Relaxed crystal structures

KNi2Si2 (I4/mmm), relaxed in r2SCAN:
{"group": "I4/mmm", "cell": {"a": 3.963, "c": 12.037}, "sites": [["K", "2a", 0, 0, 0], ["Ni", "4d", 0, 0.5, 0.25], ["Si", "4e", 0, 0, 0.3374]]}

BaRuSi (P4/nmm), relaxed in r2SCAN:
{"group": "P4/nmm", "origin": 2, "cell": {"a": 4.293, "c": 9.71}, "sites": [["Ba", "2c", 0.25, 0.25, 0.7269], ["Ru", "2a", 0.75, 0.25, 0], ["Si", "2c", 0.25, 0.25, 0.1033]]}

BaRhSi (P4/nmm), relaxed in r2SCAN:
{"group": "P4/nmm", "origin": 2, "cell": {"a": 4.113, "c": 9.99}, "sites": [["Ba", "2c", 0.25, 0.25, 0.7089], ["Rh", "2a", 0.75, 0.25, 0], ["Si", "2c", 0.25, 0.25, 0.1187]]}

SrRuSi (P4/nmm), relaxed in PBEsol:
{"group": "P4/nmm", "origin": 2, "cell": {"a": 4.254, "c": 7.517}, "sites": [["Sr", "2c", 0.25, 0.25, 0.6906], ["Ru", "2a", 0.75, 0.25, 0], ["Si", "2c", 0.25, 0.25, 0.1435]]}

NaSr2Ru2Si2 (I4/mmm), relaxed in r2SCAN:
{"group": "I4/mmm", "cell": {"a": 4.278, "c": 19.859}, "sites": [["Na", "2a", 0, 0, 0], ["Sr", "4e", 0, 0, 0.3715], ["Ru", "4d", 0, 0.5, 0.25], ["Si", "4e", 0, 0, 0.1982]]}

NaSr2YRu4Si4 (P4/mmm), relaxed in r2SCAN:
{"group": "P4/mmm", "cell": {"a": 4.218, "c": 14.833}, "sites": [["Y", "1a", 0, 0, 0], ["Na", "1b", 0, 0, 0.5], ["Sr", "2h", 0.5, 0.5, 0.3255], ["Ru", "4i", 0, 0.5, 0.1577], ["Si", "2h", 0.5, 0.5, 0.0844], ["Si", "2g", 0, 0, 0.2296]]}

NaSr2YOs4Si4 (P4/mmm), relaxed in r2SCAN:
{"group": "P4/mmm", "cell": {"a": 4.219, "c": 14.909}, "sites": [["Y", "1a", 0, 0, 0], ["Na", "1b", 0, 0, 0.5], ["Sr", "2h", 0.5, 0.5, 0.327], ["Os", "4i", 0, 0.5, 0.1576], ["Si", "2h", 0.5, 0.5, 0.083], ["Si", "2g", 0, 0, 0.232]]}

NaSr2Y2Os6Si6 (I4/mmm), relaxed in r2SCAN:
{"group": "I4/mmm", "cell": {"a": 4.208, "c": 39.359}, "sites": [["Na", "2a", 0, 0, 0], ["Sr", "4e", 0, 0, 0.4346], ["Y", "4e", 0, 0, 0.1891], ["Os", "8g", 0, 0.5, 0.1298], ["Os", "4d", 0, 0.5, 0.25], ["Si", "4e", 0, 0, 0.1016], ["Si", "4e", 0, 0, 0.3419], ["Si", "4e", 0, 0, 0.2786]]}

NaBa2Y2Os6Si6 (I4/mmm), relaxed in r2SCAN:
{"group": "I4/mmm", "cell": {"a": 4.21, "c": 41.809}, "sites": [["Na", "2a", 0, 0, 0], ["Ba", "4e", 0, 0, 0.4295], ["Y", "4e", 0, 0, 0.1926], ["Os", "8g", 0, 0.5, 0.137], ["Os", "4d", 0, 0.5, 0.25], ["Si", "4e", 0, 0, 0.1105], ["Si", "4e", 0, 0, 0.3365], ["Si", "4e", 0, 0, 0.2769]]}

LiBa2Y2Os6Si6 (I4/mmm), relaxed in r2SCAN:
{"group": "I4/mmm", "cell": {"a": 4.205, "c": 40.486}, "sites": [["Li", "2a", 0, 0, 0], ["Ba", "4e", 0, 0, 0.4364], ["Y", "4e", 0, 0, 0.1905], ["Os", "8g", 0, 0.5, 0.1331], ["Os", "4d", 0, 0.5, 0.25], ["Si", "4e", 0, 0, 0.1057], ["Si", "4e", 0, 0, 0.3394], ["Si", "4e", 0, 0, 0.2778]]}

KCa2Y2Os6Si6 (I4/mmm), relaxed in r2SCAN:
{"group": "I4/mmm", "cell": {"a": 4.208, "c": 40.296}, "sites": [["K", "2a", 0, 0, 0], ["Ca", "4e", 0, 0, 0.4228], ["Y", "4e", 0, 0, 0.1907], ["Os", "8g", 0, 0.5, 0.1325], ["Os", "4d", 0, 0.5, 0.25], ["Si", "4e", 0, 0, 0.1046], ["Si", "4e", 0, 0, 0.3397], ["Si", "4e", 0, 0, 0.2779]]}

NaBa2Sc2Os6Si6 (I4/mmm), relaxed in r2SCAN:
{"group": "I4/mmm", "cell": {"a": 4.179, "c": 41.488}, "sites": [["Na", "2a", 0, 0, 0], ["Ba", "4e", 0, 0, 0.4277], ["Sc", "4e", 0, 0, 0.1935], ["Os", "8g", 0, 0.5, 0.1398], ["Os", "4d", 0, 0.5, 0.25], ["Si", "4e", 0, 0, 0.1123], ["Si", "4e", 0, 0, 0.3338], ["Si", "4e", 0, 0, 0.2768]]}

NaBa2Th2Os6Si6 (I4/mmm), relaxed in r2SCAN:
{"group": "I4/mmm", "cell": {"a": 4.238, "c": 42.148}, "sites": [["Na", "2a", 0, 0, 0], ["Ba", "4e", 0, 0, 0.4303], ["Th", "4e", 0, 0, 0.1921], ["Os", "8g", 0, 0.5, 0.1353], ["Os", "4d", 0, 0.5, 0.25], ["Si", "4e", 0, 0, 0.109], ["Si", "4e", 0, 0, 0.3385], ["Si", "4e", 0, 0, 0.2772]]}

NaSr2Th2Os6Si6 (I4/mmm), relaxed in r2SCAN:
{"group": "I4/mmm", "cell": {"a": 4.236, "c": 39.579}, "sites": [["Na", "2a", 0, 0, 0], ["Sr", "4e", 0, 0, 0.4361], ["Th", "4e", 0, 0, 0.1885], ["Os", "8g", 0, 0.5, 0.1277], ["Os", "4d", 0, 0.5, 0.25], ["Si", "4e", 0, 0, 0.0996], ["Si", "4e", 0, 0, 0.3442], ["Si", "4e", 0, 0, 0.279]]}

NaSr2Y2Os6Si6 (Amm2), relaxed in r2SCAN:
{"group": "Amm2", "cell": {"a": 4.2, "b": 4.209, "c": 40.793}, "sites": [["Na", "2b", 0.5, 0, 0.7418], ["Sr", "2a", 0, 0, 0.1782], ["Sr", "2b", 0.5, 0, 0.3218], ["Y", "2b", 0.5, 0, 0.5587], ["Y", "2a", 0, 0, 0.9414], ["Os", "2a", 0, 0, 0.5001], ["Os", "2b", 0.5, 0, 0], ["Os", "2a", 0, 0, 0.6161], ["Os", "2b", 0.5, 0, 0.1161], ["Os", "2a", 0, 0, 0.384], ["Os", "2b", 0.5, 0, 0.884], ["Si", "2a", 0, 0, 0.0277], ["Si", "2a", 0, 0, 0.0888], ["Si", "2b", 0.5, 0, 0.6434], ["Si", "2b", 0.5, 0, 0.4724], ["Si", "2b", 0.5, 0, 0.4113], ["Si", "2a", 0, 0, 0.8569]]}
